Relaxed crystal structures

RbVF3 (P63mc), relaxed in r2SCAN+U:
{"group": "P6_3mc", "cell": {"a": 5.999, "c": 5.358}, "sites": [["V", "2a", 0, 0, 0], ["Rb", "2b", "1/3", "2/3", 0.8091], ["F", "6c", 0.1525, 0.305, 0.2496]]}

InVF3 (P63mc), relaxed in r2SCAN+U:
{"group": "P6_3mc", "cell": {"a": 6.142, "c": 5.576}, "sites": [["In", "2b", "1/3", "2/3", 0], ["V", "2a", 0, 0, 0.0092], ["F", "6c", 0.1466, 0.8534, 0.259]]}

TlVF3 (P63mc), relaxed in r2SCAN+U:
{"group": "P6_3mc", "cell": {"a": 5.991, "c": 5.505}, "sites": [["V", "2a", 0, 0, 0], ["Tl", "2b", "1/3", "2/3", 0.885], ["F", "6c", 0.1503, 0.3006, 0.2493]]}

KVF3 (Cmc21), relaxed in r2SCAN+U:
{"group": "Cmc2_1", "cell": {"a": 5.836, "b": 10.131, "c": 9.93}, "sites": [["K", "4a", 0, -0.02, 0], ["K", "4a", 0, 0.3274, 0.2564], ["V", "4a", 0, 0.3151, 0.8882], ["V", "4a", 0, 0.3535, 0.6205], ["F", "4a", 0, 0.4638, 0.0293], ["F", "8b", 0.2515, 0.2139, 0.9905], ["F", "4a", 0, 0.179, 0.7298], ["F", "8b", 0.2363, 0.4122, 0.767]]}

VReF6 (R3), relaxed in r2SCAN+U:
{"group": "R3", "cell": {"a": 5.014, "c": 29.489}, "sites": [["Re", "3a", 0, 0, 0], ["V", "3a", 0, 0, 0.0896], ["Re", "3a", 0, 0, 0.8373], ["V", "3a", 0, 0, 0.5856], ["F", "9b", 0.3001, -0.0124, 0.0425], ["F", "9b", 0.341, 0.3122, 0.131], ["F", "9b", 0.9934, 0.3535, 0.2095], ["F", "9b", 0.9913, 0.6411, 0.2937]]}

NaVF3 (Cc), relaxed in r2SCAN+U:
{"group": "Cc", "cell": {"a": 5.722, "b": 9.9, "c": 9.416, "beta": 85.43}, "sites": [["Na", "4a", 0, 0.9369, 0], ["Na", "4a", 0.1276, 0.3447, 0.2982], ["V", "4a", 0.0473, 0.2861, 0.9153], ["V", "4a", 0.0325, 0.3784, 0.6446], ["F", "4a", 1.0412, 0.4174, 0.0871], ["F", "4a", 0.3471, 0.1949, 0.9799], ["F", "4a", 0.827, 0.141, 1.006], ["F", "4a", 0.0388, 0.1811, 0.7184], ["F", "4a", 0.2432, 0.432, 0.8051], ["F", "4a", 0.7693, 0.3772, 0.8207]]}

VMoF6 (R3), relaxed in r2SCAN+U:
{"group": "R3", "cell": {"a": 4.948, "c": 29.768}, "sites": [["Mo", "3a", 0, 0, 0], ["Mo", "3a", 0, 0, 0.0978], ["V", "3a", 0, 0, 0.8452], ["V", "3a", 0, 0, 0.5871], ["F", "9b", 0.2929, 0.9852, 0.0488], ["F", "9b", 0.3461, 0.3198, 0.1393], ["F", "9b", 1.0008, 0.3569, 0.216], ["F", "9b", 0.0173, 0.6645, 0.2929]]}

RbVF3 (P63/mmc), relaxed in HSE06:
{"group": "P6_3/mmc", "cell": {"a": 6.097, "c": 5.358}, "sites": [["Rb", "2c", "1/3", "2/3", 0.25], ["V", "2a", 0, 0, 0], ["F", "6h", 0.8503, 0.7006, 0.25]]}
